Relaxed structures: Ca3TiCAs2

In Ca3TiCAs2, every Ti atom was replaced by V, Zr or Ta. Each began in the structure of Ca3TiCAs2, and the atoms and the lattice relaxed within its symmetry.

Ca3TiCAs2 (P-6m2), spin-polarized, unstable to distortion according to a learned potential, relaxed in PBEsol (VASP):
{"group": "P-6m2", "cell": {"a": 3.742, "c": 12.882}, "sites": [["As", "2g", 0, 0, 0.3466], ["C", "1e", "2/3", "1/3", 0], ["Ca", "1d", "1/3", "2/3", 0.5], ["Ca", "2i", "2/3", "1/3", 0.2043], ["Ti", "1a", 0, 0, 0]]}

Ca3VCAs2 (P-6m2), spin-polarized, relaxed in PBEsol (VASP):
{"group": "P-6m2", "cell": {"a": 3.679, "c": 12.864}, "sites": [["As", "2g", 0, 0, 0.3444], ["C", "1e", "2/3", "1/3", 0], ["Ca", "1d", "1/3", "2/3", 0.5], ["Ca", "2i", "2/3", "1/3", 0.1982], ["V", "1a", 0, 0, 0]]}

Ca3ZrCAs2 (P-6m2), unstable to distortion according to a learned potential, relaxed in PBEsol (VASP):
{"group": "P-6m2", "cell": {"a": 4.135, "c": 11.211}, "sites": [["As", "2g", 0, 0, 0.3452], ["C", "1e", "2/3", "1/3", 0], ["Ca", "1d", "1/3", "2/3", 0.5], ["Ca", "2i", "2/3", "1/3", 0.2264], ["Zr", "1a", 0, 0, 0]]}
